Relaxed structures from a DFT study of interstitial Ta in SiC (P63mc)

They can include metastable forms and reference structures, such as a clean host or a free molecule. Learned potentials proposed many of the starting structures, and made any amorphous part.

A periodic cell (C48Si48Ta, charge +3), relaxed in r2SCAN:
97
Lattice="0 0 10.0772 9.2335 5.3309 0 0 10.6619 0" pbc="T T T"
C 1.497 2.654 1.835
C 1.534 7.879 1.841
C 7.6 8.035 1.841
C 3.056 10.616 1.835
C 4.751 13.394 1.784
C 3.081 5.297 1.882
C 6.167 5.334 1.882
C 4.596 7.985 1.883
C 9.223 10.633 1.883
C 0.001 10.651 1.88
C 6.137 10.665 1.882
Si 3.229 12.516 1.887
C 7.712 13.318 1.882
Si 9.045 7.161 2.391
Si 1.501 9.568 2.391
Si 1.534 4.447 2.522
Si 4.632 4.453 2.511
Si 3.091 7.063 2.515
Si 6.114 7.095 2.514
Si 4.627 9.751 2.523
Si 7.671 9.792 2.515
Si 6.182 12.43 2.511
Si 9.211 12.392 2.514
Si 7.678 15.083 2.523
Ta 1.82 11.702 3.483
C 4.618 4.427 4.404
C 1.537 4.466 4.418
C 0.001 7.104 4.401
C 3.089 7.095 4.402
C 6.162 7.093 4.401
C 9.207 7.096 4.423
C 1.526 9.739 4.423
C 4.646 9.743 4.418
C 7.699 9.774 4.402
C 6.152 12.431 4.404
C 7.68 15.085 4.408
C 3.123 12.454 4.69
Si 3.096 5.331 5.041
Si 6.156 5.325 5.038
Si 1.548 7.946 5.04
Si 4.631 7.961 5.042
Si 7.665 8.012 5.04
Si 6.175 10.661 5.041
Si 9.22 10.675 5.043
Si 7.699 13.313 5.038
Si 4.689 13.358 5.109
Si 9.163 15.941 5.106
Si 1.492 2.812 5.202
Si 3.191 10.53 5.202
C 0 5.33 6.919
C 3.091 5.324 6.917
C 6.168 5.332 6.914
C 1.551 7.984 6.917
C 4.626 7.979 6.919
C 7.7 7.995 6.917
C 0.004 10.653 6.946
C 6.166 10.659 6.917
C 7.712 13.32 6.914
C 1.53 2.682 7.008
C 3.097 10.629 7.008
C 4.655 13.338 6.968
Si 1.547 6.199 7.545
Si 6.152 8.884 7.545
Si 3.109 3.568 7.569
Si 4.631 6.208 7.556
Si 7.692 6.223 7.556
Si 3.093 8.832 7.576
Si 0.012 8.863 7.556
Si 9.205 8.906 7.576
Si 1.537 11.538 7.559
Si 7.702 11.55 7.556
Si 4.655 11.553 7.569
Si 6.201 14.23 7.551
C 3.097 3.552 9.446
C 1.544 6.189 9.434
C 4.626 6.209 9.45
C 7.702 6.226 9.448
C 0.019 8.871 9.448
C 3.082 8.85 9.448
C 6.142 8.887 9.434
C 9.215 8.889 9.448
C 1.538 11.539 9.436
C 4.635 11.551 9.445
C 6.218 14.24 9.419
C 7.7 11.546 9.45
Si 1.527 2.666 9.995
Si 1.544 7.952 10.029
Si 7.667 8.006 10.029
Si 3.082 10.635 9.995
Si 0 10.65 10.036
Si 4.695 13.361 9.972
Si 3.087 5.323 10.066
Si 6.168 5.335 10.068
Si 4.621 7.98 10.069
Si 6.163 10.657 10.066
Si 9.231 10.656 10.068
Si 7.714 13.319 10.067

A periodic cell (C48Si48Ta, charge +3, atomic moments summing to 1.2 μB), relaxed in r2SCAN:
97
Lattice="0 0 10.0772 9.2335 5.3309 0 0 10.6619 0" pbc="T T T"
C 4.743 2.738 1.823
C 1.537 7.865 1.835
C 7.581 8.06 1.835
C 1.534 2.675 1.861
C 3.087 5.312 1.885
C 6.169 5.347 1.886
C 9.232 5.33 1.883
C 4.595 7.997 1.885
C 9.224 10.642 1.886
C 3.084 10.652 1.861
C 6.144 10.679 1.885
C 7.716 13.33 1.886
Si 3.263 1.884 2.193
Si 9.027 7.206 2.36
Si 1.521 9.546 2.361
Si 7.675 4.431 2.529
Si 1.539 4.463 2.524
Si 4.638 4.48 2.522
Si 3.096 7.069 2.522
Si 6.108 7.109 2.522
Si 4.634 9.762 2.524
Si 7.67 9.809 2.522
Si 6.198 12.438 2.522
Si 9.21 12.397 2.522
Ta 1.596 0.922 3.459
C 4.616 4.443 4.408
C 7.662 4.423 4.415
C 1.534 4.472 4.412
C 3.078 7.102 4.41
C 6.146 7.105 4.41
C 4.64 9.754 4.412
C 7.689 9.777 4.41
C 6.156 12.437 4.408
C 9.227 12.432 4.41
C 3.127 1.806 4.546
C 9.165 7.126 4.466
C 1.52 9.706 4.466
Si 3.09 5.337 5.046
Si 6.141 5.337 5.047
Si 4.614 7.977 5.047
Si 6.167 10.669 5.046
Si 9.216 10.669 5.047
Si 7.693 13.31 5.047
Si 4.669 2.696 5.08
Si 9.12 5.265 5.138
Si 1.535 7.938 5.065
Si 7.642 8.022 5.065
Si 1.535 2.799 5.154
Si 3.191 10.591 5.154
C 4.631 2.673 6.948
C 3.082 5.328 6.923
C 6.155 5.336 6.924
C 1.538 7.982 6.937
C 4.612 7.991 6.924
C 7.682 8.002 6.937
C 6.155 10.666 6.923
C 9.227 10.66 6.924
C 7.699 13.324 6.924
C 1.532 2.678 6.979
C 9.225 5.325 6.967
C 3.086 10.649 6.979
Si 1.537 0.887 7.562
Si 3.097 3.568 7.568
Si 6.178 3.566 7.554
Si 1.539 6.199 7.553
Si 4.618 6.218 7.561
Si 7.675 6.229 7.568
Si -0.001 8.862 7.568
Si 3.08 8.855 7.57
Si 6.138 8.894 7.553
Si 9.209 8.9 7.57
Si 4.639 11.559 7.568
Si 7.694 11.551 7.561
C 1.539 0.888 9.446
C 6.19 3.573 9.435
C 1.539 6.19 9.438
C 6.131 8.899 9.439
C 3.089 3.554 9.454
C 4.619 6.218 9.454
C 7.693 6.229 9.456
C 0.008 8.877 9.456
C 3.073 8.87 9.454
C 9.218 8.887 9.454
C 4.623 11.559 9.454
C 7.695 11.552 9.454
Si 1.531 2.671 10.019
Si 4.663 2.692 10.002
Si 9.231 5.329 10.037
Si 1.538 7.954 10.022
Si 7.658 8.016 10.022
Si 3.079 10.651 10.019
Si 3.084 5.328 10.071
Si 6.157 5.339 10.072
Si 4.611 7.991 10.072
Si 6.157 10.668 10.071
Si 9.226 10.659 10.072
Si 7.703 13.324 10.072

A periodic cell (C48Si48Ta, charge +1), relaxed in r2SCAN:
97
Lattice="0 0 10.0772 9.2335 5.3309 0 0 10.6619 0" pbc="T T T"
Si 6.154 5.336 0.004
Si 4.602 7.985 0.001
Si 9.219 10.652 0.001
Si 7.7 13.321 0.004
C 1.525 2.697 1.823
C 3.099 10.63 1.823
C 4.74 13.396 1.816
C 3.082 5.313 1.889
C 6.157 5.34 1.893
C 1.532 7.882 1.851
C 4.593 7.99 1.891
C 7.595 8.045 1.851
C 9.218 10.642 1.891
C 6.144 10.672 1.889
C 7.705 13.322 1.893
C 9.209 15.976 1.89
Si 3.228 12.524 2.068
Si 9.03 7.175 2.45
Si 1.498 9.562 2.446
Si 1.536 4.447 2.518
Si 4.627 4.465 2.529
Si 3.086 7.071 2.529
Si 6.108 7.104 2.53
Si 4.62 9.767 2.518
Si 7.667 9.797 2.529
Si 6.182 12.434 2.529
Si 9.208 12.398 2.531
Si 7.674 15.091 2.536
Ta 1.651 0.953 3.425
C 4.609 4.434 4.414
C 7.649 4.415 4.421
C 1.523 4.455 4.41
C 3.066 7.09 4.417
C 6.131 7.102 4.418
C 4.62 9.751 4.409
C 7.674 9.771 4.417
C 6.146 12.435 4.415
C 9.218 12.419 4.418
C 9.122 7.098 4.491
C 1.474 9.682 4.49
C 3.12 1.801 4.688
Si 3.075 5.319 5.041
Si 6.133 5.33 5.044
Si 4.599 7.978 5.043
Si 6.146 10.663 5.041
Si 9.21 10.653 5.043
Si 7.684 13.306 5.044
Si 1.547 2.752 5.135
Si 1.525 7.95 5.067
Si 7.648 8.006 5.067
Si 3.158 10.624 5.134
Si 4.641 13.339 5.101
Si 9.134 15.934 5.116
C 3.072 5.32 6.923
C 6.149 5.331 6.926
C 1.528 7.966 6.944
C 4.602 7.983 6.925
C 7.664 7.999 6.944
C 6.145 10.659 6.923
C 9.217 10.653 6.925
C 7.693 13.318 6.926
C 1.51 2.677 6.985
C 3.076 10.629 6.985
C 4.637 13.336 6.971
C 9.214 15.98 6.965
Si 3.083 3.556 7.563
Si 1.529 6.191 7.558
Si 4.609 6.21 7.558
Si 7.673 6.224 7.569
Si 3.068 8.847 7.57
Si 6.128 8.886 7.559
Si 9.197 8.892 7.57
Si 1.526 11.541 7.56
Si 4.624 11.55 7.563
Si 7.685 11.545 7.559
Si 6.174 14.224 7.561
Si 9.229 14.192 7.569
C 3.083 3.553 9.445
C 1.532 6.187 9.448
C 3.067 8.855 9.449
C 6.126 8.891 9.448
C 9.204 8.887 9.449
C 1.528 11.542 9.445
C 4.62 11.552 9.445
C 6.193 14.235 9.438
C 4.612 6.212 9.456
C 7.687 6.225 9.46
C 0.003 8.872 9.46
C 7.688 11.547 9.456
Si 1.519 2.668 10.026
Si 1.534 7.957 10.042
Si 7.66 8.008 10.043
Si 3.072 10.64 10.025
Si 4.66 13.351 10
Si 3.076 5.319 10.075
Si 6.147 10.663 10.076
Si 9.226 15.987 10.063

A periodic cell (C48Si48Ta, charge +1, atomic moments summing to 1 μB), relaxed in r2SCAN:
97
Lattice="0 0 10.0772 9.2335 5.3309 0 0 10.6619 0" pbc="T T T"
Si 3.072 5.322 0.002
Si 6.152 5.331 0.006
Si 4.602 7.984 0.005
Si 6.146 10.659 0.002
Si 9.216 10.652 0.005
Si 7.694 13.321 0.006
C 1.513 7.865 1.85
C 7.57 8.036 1.849
Si 3.182 12.497 1.805
C 4.731 13.391 1.823
C 1.434 2.71 1.857
C 3.067 5.298 1.895
C 6.155 5.33 1.895
C 4.589 7.971 1.893
C 3.066 10.546 1.857
C 9.199 10.647 1.893
C 0.002 10.661 1.903
C 6.123 10.666 1.895
C 7.695 13.324 1.895
Si 9.033 7.207 2.438
Si 1.526 9.549 2.438
Si 4.618 4.442 2.528
Si 1.505 4.451 2.534
Si 3.075 7.061 2.525
Si 6.101 7.09 2.524
Si 4.608 9.738 2.534
Si 7.654 9.792 2.525
Si 6.157 12.438 2.528
Si 9.193 12.398 2.524
Si 7.678 15.093 2.533
Ta 1.753 1.011 3.433
C 4.607 4.43 4.419
C 1.522 4.471 4.425
C 3.072 7.093 4.415
C 6.143 7.097 4.415
C 4.634 9.742 4.425
C 7.68 9.774 4.415
C 6.141 12.434 4.419
C 9.219 12.431 4.415
C 7.664 15.085 4.419
C 9.162 7.111 4.453
C 1.508 9.708 4.453
C 3.111 1.795 4.693
Si 3.08 5.328 5.045
Si 6.14 5.326 5.045
Si 4.61 7.97 5.049
Si 6.156 10.662 5.045
Si 9.209 10.667 5.049
Si 7.684 13.313 5.045
Si 1.532 7.956 5.057
Si 7.657 8.008 5.057
Si 4.647 13.343 5.109
Si 9.159 15.948 5.096
Si 1.527 2.781 5.163
Si 3.173 10.591 5.163
C 3.074 5.325 6.923
C 6.152 5.331 6.927
C 1.533 7.977 6.937
C 4.607 7.981 6.929
C 7.676 7.998 6.936
C 6.15 10.659 6.923
C 9.217 10.659 6.929
C 7.695 13.321 6.927
C 9.222 15.984 6.949
C 1.512 2.682 6.998
C 3.08 10.628 6.998
C 4.638 13.338 6.976
Si 3.087 3.565 7.572
Si 1.531 6.197 7.559
Si 4.613 6.209 7.565
Si 7.68 6.222 7.567
Si 3.074 8.844 7.584
Si 6.134 8.886 7.558
Si 9.197 8.898 7.584
Si 1.526 11.541 7.565
Si 4.633 11.549 7.572
Si 7.685 11.549 7.565
Si 6.177 14.226 7.567
Si 9.231 14.198 7.567
C 3.082 3.567 9.443
C 1.529 6.19 9.447
C 6.127 8.888 9.447
C 1.518 11.536 9.441
C 4.632 11.544 9.443
C 6.19 14.234 9.437
C 4.612 6.21 9.46
C 7.687 6.222 9.461
C 0.001 8.874 9.461
C 3.067 8.857 9.458
C 9.205 8.886 9.457
C 7.686 11.547 9.46
Si 1.535 2.659 10.039
Si 1.53 7.957 10.044
Si 7.657 8.005 10.044
Si 3.071 10.659 10.039
Si 4.652 13.346 10.009
Si 9.226 15.987 10.066

A periodic cell (C48Si48Ta, charge -1), relaxed in r2SCAN:
97
Lattice="0 0 10.0772 9.2335 5.3309 0 0 10.6619 0" pbc="T T T"
Si 1.541 2.658 0.031
Si 3.083 5.317 0.015
Si 6.166 5.342 0.014
Si 4.603 7.999 0.015
Si 9.23 10.647 0.014
Si 0.008 10.665 0.027
Si 3.074 10.667 0.033
Si 6.147 10.672 0.015
Si 7.71 13.329 0.014
C 4.747 2.741 1.819
C 1.537 7.851 1.821
C 7.57 8.064 1.822
C 1.545 2.691 1.929
C 3.09 5.312 1.901
C 6.169 5.351 1.901
C 4.593 7.996 1.901
C 9.222 10.64 1.901
C 3.107 10.657 1.929
C 6.147 10.681 1.901
C 7.719 13.327 1.901
C 9.209 15.974 1.927
Si 4.647 4.475 2.538
Si 3.087 7.067 2.538
Si 6.109 7.119 2.538
Si 8.994 7.236 2.498
Si 1.514 9.498 2.498
Si 7.663 9.801 2.537
Si 6.198 12.448 2.538
Si 9.22 12.392 2.538
Si 3.324 12.573 2.499
Si 1.539 4.44 2.557
Si 7.691 4.44 2.557
Si 4.615 9.774 2.557
Ta 1.54 0.889 3.477
C 1.539 4.441 4.439
C 7.69 4.44 4.441
C 4.658 4.468 4.427
C 0.001 7.057 4.427
C 3.076 7.063 4.427
C 6.113 7.133 4.427
C 9.032 7.21 4.409
C 1.514 9.544 4.405
C 4.614 9.773 4.438
C 7.654 9.794 4.427
C 6.199 12.461 4.428
C 3.284 12.557 4.403
Si 3.097 5.302 5.048
Si 6.171 5.362 5.049
Si 4.582 7.997 5.048
Si 9.217 10.629 5.048
Si 6.14 10.692 5.048
Si 7.731 13.324 5.049
Si 1.549 2.664 5.083
Si 4.69 2.707 5.069
Si 1.537 7.917 5.066
Si 7.626 8.034 5.066
Si 3.082 10.673 5.082
Si 9.226 15.986 5.085
C 3.088 5.319 6.935
C 6.163 5.343 6.937
C 4.603 7.995 6.936
C 9.226 10.649 6.936
C 6.151 10.675 6.935
C 7.71 13.326 6.937
C 0 -0.001 6.957
C 1.541 2.667 6.955
C 4.648 2.683 6.961
C 1.54 7.961 6.958
C 7.665 8.014 6.958
C 3.08 10.661 6.955
Si 3.091 3.552 7.565
Si 1.542 6.186 7.566
Si 4.618 6.22 7.566
Si 7.694 6.231 7.565
Si 0.011 8.876 7.565
Si 3.073 8.877 7.566
Si 6.129 8.902 7.566
Si 9.225 8.882 7.565
Si 7.696 11.549 7.565
Si 1.541 11.55 7.551
Si 4.623 11.561 7.565
Si 6.184 14.231 7.567
C 1.542 6.181 9.449
C 6.125 8.904 9.449
C 6.192 14.236 9.448
C 3.085 3.547 9.465
C 4.619 6.22 9.466
C 7.701 6.227 9.464
C 0.011 8.884 9.463
C 3.07 8.885 9.465
C 9.231 8.876 9.465
C 1.542 11.55 9.473
C 4.616 11.559 9.464
C 7.697 11.55 9.466
Si 4.653 2.686 10.037
Si 1.54 7.956 10.037
Si 7.661 8.015 10.038

A periodic cell (C48Si48Ta, charge +5), relaxed in r2SCAN:
97
Lattice="0 0 10.0772 9.2335 5.3309 0 0 10.6619 0" pbc="T T T"
C 4.727 2.729 1.831
C 1.537 7.868 1.833
C 7.582 8.059 1.833
C 0.012 0.006 1.887
C 1.537 2.647 1.885
C 3.085 5.31 1.886
C 6.17 5.346 1.885
C 4.594 7.998 1.886
C 9.225 10.64 1.886
C 3.061 10.669 1.885
C 6.141 10.678 1.886
C 7.714 13.33 1.885
Si 3.249 1.876 2.221
Si 9.056 7.204 2.235
Si 1.533 9.571 2.241
Si 7.664 4.424 2.53
Si 1.538 4.473 2.532
Si 4.635 4.477 2.518
Si 3.097 7.071 2.518
Si 6.111 7.106 2.519
Si 4.643 9.756 2.532
Si 7.672 9.808 2.518
Si 6.195 12.437 2.518
Si 9.21 12.4 2.519
Ta 1.543 0.893 3.591
C 4.608 4.444 4.404
C 7.649 4.416 4.415
C 1.538 4.494 4.417
C 3.084 7.113 4.405
C 6.153 7.099 4.406
C 9.196 7.129 4.446
C 1.538 9.731 4.444
C 4.66 9.747 4.417
C 7.701 9.776 4.405
C 6.152 12.43 4.404
C 9.225 12.441 4.406
C 3.112 1.798 4.459
Si 4.685 2.705 5.069
Si 6.129 5.337 5.055
Si 3.097 5.35 5.055
Si 1.537 7.916 5.066
Si 4.623 7.969 5.055
Si 7.624 8.035 5.067
Si 6.182 10.668 5.055
Si 9.213 10.68 5.055
Si 7.686 13.3 5.055
Si 1.539 2.86 5.191
Si 3.245 10.563 5.19
Si 9.065 15.894 5.187
C 4.62 2.667 6.935
C 3.082 5.332 6.927
C 6.151 5.334 6.926
C 1.538 7.993 6.933
C 4.614 7.991 6.927
C 7.691 7.997 6.933
C 6.159 10.664 6.927
C 9.228 10.662 6.927
C 7.695 13.321 6.926
C 1.538 2.679 6.987
C 9.221 5.323 6.984
C 3.088 10.654 6.986
Si 1.539 0.888 7.559
Si 3.104 3.577 7.576
Si 6.174 3.564 7.554
Si 1.539 6.199 7.554
Si 4.617 6.219 7.568
Si 7.662 6.229 7.575
Si 3.084 8.851 7.576
Si 6.139 8.894 7.554
Si 9.207 8.906 7.576
Si 7.695 11.549 7.568
Si 4.65 11.561 7.575
Si 9.226 14.181 7.575
C 1.539 0.888 9.438
C 6.183 3.569 9.435
C 1.54 6.19 9.436
C 6.13 8.9 9.436
C 3.091 3.555 9.46
C 4.618 6.219 9.458
C 7.689 6.23 9.46
C 0.006 8.873 9.46
C 3.073 8.873 9.46
C 9.222 8.886 9.46
C 7.695 11.55 9.458
C 4.624 11.56 9.46
Si 1.538 2.669 9.999
Si 4.66 2.69 10.007
Si 1.539 7.947 10.01
Si 7.651 8.021 10.009
Si 3.081 10.658 10
Si 9.23 15.99 10.001
Si 3.084 5.333 10.071
Si 6.151 5.335 10.07
Si 4.615 7.99 10.071
Si 6.16 10.665 10.071
Si 9.227 10.663 10.071
Si 7.696 13.32 10.07

A periodic cell (C48Si48Ta, atomic moments summing to 0.5 μB), relaxed in r2SCAN:
97
Lattice="0 0 10.0772 9.2335 5.3309 0 0 10.6619 0" pbc="T T T"
Si 0.004 0.002 0.017
Si 1.54 2.663 0.017
Si 3.084 5.321 0.012
Si 6.163 5.341 0.011
Si 4.606 7.996 0.012
Si 3.078 10.663 0.016
Si 6.151 10.671 0.012
Si 9.229 10.651 0.012
Si 7.708 13.328 0.011
C 4.741 2.736 1.836
C 1.538 7.858 1.835
C 7.576 8.063 1.835
C 1.546 2.699 1.913
C 3.09 5.315 1.899
C 6.166 5.348 1.899
C 4.598 7.993 1.898
C 3.112 10.649 1.914
C 9.222 10.645 1.899
C 6.149 10.679 1.898
C 7.716 13.327 1.899
C 9.207 15.976 1.915
Si 7.686 4.437 2.545
Si 1.538 4.451 2.544
Si 4.643 4.478 2.538
Si 3.092 7.068 2.537
Si 6.111 7.113 2.537
Si 9.003 7.23 2.481
Si 1.528 9.513 2.479
Si 4.625 9.768 2.544
Si 7.668 9.805 2.537
Si 6.2 12.443 2.538
Si 9.216 12.396 2.537
Si 3.3 12.565 2.457
Ta 1.546 0.891 3.449
C 7.673 4.43 4.43
C 1.538 4.462 4.427
C 4.644 4.46 4.426
C 3.077 7.075 4.427
C 6.125 7.123 4.426
C 4.633 9.762 4.427
C 7.666 9.789 4.427
C 9.232 12.404 4.426
C 6.185 12.453 4.426
C 3.228 1.864 4.47
C 9.072 7.181 4.461
C 1.519 9.597 4.461
Si 1.548 2.722 5.084
Si 4.68 2.701 5.078
Si 3.095 5.314 5.051
Si 6.16 5.354 5.051
Si 1.537 7.927 5.075
Si 4.594 7.989 5.05
Si 7.634 8.029 5.074
Si 3.132 10.641 5.084
Si 9.216 10.644 5.05
Si 6.151 10.684 5.05
Si 7.717 13.319 5.051
Si 9.181 15.961 5.088
C 3.086 5.321 6.935
C 6.161 5.34 6.936
C 4.606 7.995 6.936
C 6.152 10.672 6.935
C 9.228 10.652 6.936
C 7.707 13.326 6.936
C 0 -0.001 6.955
C 1.539 2.667 6.953
C 1.54 7.965 6.959
C 7.668 8.012 6.958
C 3.08 10.659 6.953
C 4.644 13.342 6.96
Si 3.092 3.554 7.567
Si 1.541 6.191 7.568
Si 4.618 6.219 7.567
Si 7.691 6.232 7.568
Si 0.009 8.874 7.568
Si 3.074 8.874 7.568
Si 6.133 8.899 7.568
Si 9.222 8.885 7.568
Si 7.697 11.55 7.567
Si 1.541 11.55 7.563
Si 4.625 11.56 7.568
Si 6.181 14.229 7.568
C 3.086 3.549 9.464
C 1.542 6.187 9.452
C 4.619 6.22 9.464
C 7.699 6.226 9.463
C 0.009 8.883 9.463
C 3.073 8.882 9.464
C 6.13 8.902 9.452
C 9.23 8.88 9.464
C 1.542 11.551 9.472
C 4.618 11.558 9.464
C 7.697 11.551 9.464
C 6.187 14.233 9.451
Si 4.65 2.684 10.039
Si 1.54 7.96 10.04
Si 7.665 8.014 10.041

A periodic cell (C48Si48Ta, atomic moments summing to 1.5 μB), relaxed in r2SCAN:
97
Lattice="0 0 10.0772 9.2335 5.3309 0 0 10.6619 0" pbc="T T T"
Si 0.004 0.001 0.011
Si 3.081 5.323 0.013
Si 6.162 5.337 0.017
Si 4.607 7.99 0.017
Si 6.151 10.667 0.013
Si 9.224 10.655 0.017
Si 7.704 13.329 0.017
C 4.744 13.4 1.84
Si 3.189 1.84 1.867
C 1.43 2.718 1.863
C 3.078 5.302 1.906
C 6.165 5.339 1.905
C 1.521 7.86 1.853
C 4.596 7.977 1.905
C 7.567 8.047 1.852
C 3.07 10.541 1.864
C 0.006 10.664 1.919
C 6.132 10.676 1.905
C 9.207 10.652 1.905
C 7.707 13.33 1.905
Si 1.515 4.45 2.548
Si 7.69 4.439 2.545
Si 4.632 4.451 2.542
Si 3.083 7.064 2.536
Si 6.109 7.101 2.536
Si 9.03 7.224 2.456
Si 1.539 9.54 2.457
Si 4.612 9.748 2.548
Si 7.66 9.799 2.536
Si 6.171 12.447 2.542
Si 9.204 12.401 2.536
Ta 1.729 1 3.417
C 7.684 4.435 4.431
C 1.539 4.465 4.441
C 4.63 4.451 4.429
C 0.004 7.1 4.427
C 3.084 7.095 4.425
C 6.151 7.114 4.427
C 4.636 9.761 4.441
C 7.687 9.784 4.425
C 6.171 12.445 4.429
C 9.155 7.14 4.452
C 1.529 9.688 4.451
C 3.147 12.478 4.732
Si 3.094 5.329 5.052
Si 6.158 5.342 5.054
Si 9.196 5.309 5.088
Si 1.547 7.963 5.064
Si 4.615 7.986 5.056
Si 7.67 8.019 5.064
Si 6.163 10.675 5.052
Si 9.225 10.664 5.056
Si 7.706 13.323 5.054
Si 4.661 13.352 5.094
Si 1.568 2.75 5.173
Si 3.166 10.644 5.173
C 3.085 5.329 6.933
C 6.164 5.34 6.938
C 1.542 7.977 6.949
C 4.614 7.988 6.939
C 7.679 8.007 6.948
C 6.158 10.668 6.933
C 9.225 10.662 6.939
C 7.707 13.329 6.938
C 1.514 2.684 7.014
C 3.083 10.63 7.014
C 0.001 10.661 6.952
C 4.657 13.349 6.98
Si 3.097 3.564 7.577
Si 1.541 6.198 7.568
Si 4.622 6.215 7.573
Si 7.693 6.23 7.573
Si 0.009 8.876 7.573
Si 3.08 8.851 7.593
Si 6.139 8.895 7.567
Si 9.206 8.901 7.593
Si 1.535 11.547 7.579
Si 4.636 11.56 7.577
Si 7.695 11.555 7.573
Si 6.187 14.232 7.578
C 3.089 3.57 9.452
C 1.537 6.191 9.455
C 4.62 6.216 9.47
C 7.697 6.228 9.469
C 0.01 8.882 9.47
C 3.074 8.861 9.467
C 6.131 8.896 9.455
C 9.211 8.892 9.467
C 1.525 11.541 9.457
C 4.638 11.55 9.452
C 7.695 11.553 9.47
C 6.196 14.238 9.451
Si 4.651 2.685 10.031
Si 1.542 2.662 10.06
Si 1.538 7.959 10.053
Si 7.662 8.013 10.053
Si 3.077 10.665 10.06

A periodic cell (C48Si48Ta, charge +2, atomic moments summing to 0.6 μB), relaxed in r2SCAN:
97
Lattice="0 0 10.0772 9.2335 5.3309 0 0 10.6619 0" pbc="T T T"
C 1.515 2.681 1.817
C 1.542 7.878 1.84
C 7.603 8.042 1.84
C 3.088 10.617 1.819
C 4.752 13.394 1.797
C 3.092 5.306 1.88
C 6.173 5.337 1.883
C 4.604 7.987 1.882
C 9.229 10.638 1.882
C 0.006 10.654 1.883
C 6.15 10.67 1.879
C 7.718 13.322 1.883
Si 3.234 12.518 1.981
Si 9.05 7.182 2.408
Si 1.521 9.56 2.412
Si 1.544 4.449 2.514
Si 4.638 4.459 2.516
Si 3.098 7.065 2.517
Si 6.119 7.099 2.518
Si 4.634 9.759 2.515
Si 7.677 9.796 2.517
Si 6.191 12.433 2.515
Si 9.218 12.395 2.518
Si 7.687 15.089 2.526
Ta 1.72 11.647 3.437
C 4.621 4.428 4.404
C 1.539 4.458 4.407
C 0.001 7.096 4.404
C 3.086 7.093 4.405
C 6.154 7.097 4.404
C 4.64 9.749 4.408
C 7.694 9.772 4.404
C 6.155 12.434 4.404
C 7.674 15.081 4.41
C 9.171 7.101 4.459
C 1.513 9.707 4.456
C 3.119 12.45 4.681
Si 3.094 5.325 5.035
Si 6.151 5.326 5.036
Si 4.623 7.971 5.037
Si 6.169 10.662 5.035
Si 9.225 10.663 5.037
Si 7.698 13.309 5.036
Si 1.545 7.948 5.051
Si 7.665 8.009 5.05
Si 4.663 13.343 5.096
Si 9.156 15.937 5.109
Si 1.538 2.778 5.164
Si 3.185 10.59 5.164
C 0 5.326 6.916
C 3.09 5.322 6.915
C 6.167 5.331 6.915
C 1.547 7.974 6.927
C 4.622 7.981 6.916
C 7.689 7.997 6.927
C 6.164 10.659 6.915
C 7.711 13.319 6.915
C 1.528 2.68 6.993
C 3.095 10.627 6.993
C 0.001 10.65 6.953
C 4.652 13.336 6.962
Si 1.546 6.194 7.547
Si 6.147 8.886 7.547
Si 6.194 14.226 7.55
Si 3.104 3.562 7.561
Si 4.628 6.21 7.552
Si 7.691 6.223 7.558
Si 3.089 8.839 7.567
Si 0.012 8.862 7.559
Si 9.21 8.899 7.567
Si 1.541 11.54 7.555
Si 7.702 11.547 7.552
Si 4.647 11.55 7.562
C 3.098 3.553 9.44
C 1.546 6.188 9.435
C 4.628 6.21 9.447
C 3.083 8.851 9.443
C 6.142 8.89 9.435
C 9.216 8.889 9.442
C 1.543 11.541 9.435
C 7.703 11.548 9.448
C 4.636 11.551 9.441
C 6.212 14.236 9.424
C 7.704 6.225 9.451
C 0.02 8.872 9.451
Si 1.531 2.669 10.002
Si 1.547 7.953 10.03
Si 7.671 8.008 10.029
Si 3.086 10.636 10.003
Si 0.008 10.655 10.045
Si 4.684 13.355 9.982
Si 0 5.323 10.068
Si 3.091 5.322 10.065
Si 6.17 5.335 10.069
Si 4.62 7.983 10.068
Si 6.164 10.661 10.065
Si 7.715 13.32 10.069
